Relaxed surfaces of Er2Os2Al (Immm)

Miller indices refer to the conventional cell with roughly a = 4.2 Å, b = 5.6 Å, c = 8.6 Å. A slab's termination, or an adsorbate's site, needn't be the most stable one. Unless it was free, the lattice is the bulk crystal's, which may come from another functional.

A (112) slab with CO added as an adsorbate (3 Al, 1 C, 6 Er, 1 O and 6 Os atoms), relaxed in RPBE with the first 8 atoms held:
17
Lattice="5.6056 0 0 -1.1799 6.9077 0 0 0 21.8141" pbc="T T F"
Er 3.627 3.275 6.724
Os -0.439 5.687 6.672
Al 0.793 1.345 7.021
Er 2.38 6.491 7.287
Os 0.897 3.84 7.636
Os 2.446 1.773 9.024
Er -0.38 6.058 9.384
Al 2.4 4.306 9.657
Er -0.405 2.529 9.93
Os 2.294 6.827 10.259
Os 4.062 4.604 11.711
Al 5.069 0.222 12.147
Er 2.531 2.106 12.059
Er 1.124 5.404 12.658
Os -0.227 2.642 12.818
C 0.814 1.374 13.722
O 1.741 0.52 13.951

A (112) slab with CO added as an adsorbate (3 Al, 1 C, 6 Er, 1 O and 6 Os atoms), relaxed in RPBE with the first 8 atoms held:
17
Lattice="5.6056 0 0 -1.1799 6.9077 0 0 0 21.8141" pbc="T T F"
Er 3.627 3.275 6.724
Os -0.439 5.687 6.672
Al 0.793 1.345 7.021
Er 2.38 6.491 7.287
Os 0.897 3.84 7.636
Os 2.446 1.773 9.024
Er -0.38 6.058 9.384
Al 2.4 4.306 9.657
Er -0.43 2.523 9.872
Os 2.321 6.843 10.29
Os 4.008 4.611 11.697
Er 2.487 2.072 12.08
Al 5.194 0.263 12.212
Er 1.238 5.254 12.533
Os -0.236 2.753 12.795
C 0.479 2.194 14.468
O 0.843 1.934 15.562

A (112) slab (3 Al, 6 Er and 6 Os atoms), relaxed in RPBE with the first 8 atoms held:
15
Lattice="5.6056 0 0 -1.1799 6.9077 0 0 0 21.8141" pbc="T T F"
Er 3.627 3.275 6.724
Os -0.439 5.687 6.672
Al 0.793 1.345 7.021
Er 2.38 6.491 7.287
Os 0.897 3.84 7.636
Os 2.446 1.773 9.024
Er -0.38 6.058 9.384
Al 2.4 4.306 9.657
Er -0.422 2.555 9.932
Os 2.351 6.837 10.286
Os 3.908 4.759 11.684
Er 2.421 2.111 12.028
Al 5.188 0.351 12.281
Os -0.362 2.915 12.646
Er 1.183 5.327 12.583

A (001) slab (4 Al, 8 Er and 8 Os atoms), relaxed in r2SCAN:
20
Lattice="4.1841 0 0 0 5.5263 0 0 0 31.6923" pbc="T T F"
Er 0 0 7.82
Al 0 2.763 9.267
Os 2.092 1.251 9.364
Os 2.092 4.276 9.364
Er 0 0 11.134
Er 2.092 2.763 11.94
Al 2.092 0 13.698
Os 0 1.535 13.686
Os 0 3.992 13.686
Er 2.092 2.763 15.424
Er 0 0 16.268
Os 2.092 1.228 18.006
Al 0 2.763 17.994
Os 2.092 4.298 18.006
Er 0 0 19.753
Er 2.092 2.763 20.558
Os 0 1.513 22.328
Os 0 4.014 22.328
Al 2.092 0 22.425
Er 2.092 2.763 23.872
